Relaxed structures: Ag3Sb with Bi on 1 of 6 Sb sites

The cell and atoms relaxed within their starting symmetry. The learned potential PET-MAD chose the sites of any additives.

The crystal (Ag18BiSb5), relaxed in r2SCAN:
24
Lattice="7.2413 -0.031 0.0671 3.3109 7.0032 0.0119 0.639 1.496 9.2814" pbc="T T T"
Ag 4.665 5.114 0.336
Ag 2.427 3.188 0.567
Bi 6.608 2.863 1.078
Ag 4.218 0.988 1.287
Ag 1.381 0.637 1.885
Sb 9.556 5.755 2.14
Ag 6.56 5.5 2.612
Ag 4.228 3.597 2.841
Ag 8.643 3.22 3.501
Ag 6.289 1.293 3.725
Sb 3.277 1.052 4.155
Ag 4.235 6.169 4.386
Ag 8.613 5.785 4.993
Sb 6.265 3.905 5.18
Ag 3.263 3.637 5.685
Ag 0.93 1.725 5.887
Ag 5.281 1.391 6.519
Ag 6.266 6.493 6.776
Sb 3.252 6.223 7.213
Ag 8.153 4.317 7.452
Ag 5.3 3.955 8.03
Sb 2.935 2.119 8.294
Ag 7.172 1.764 8.757
Ag 8.153 6.923 9.002
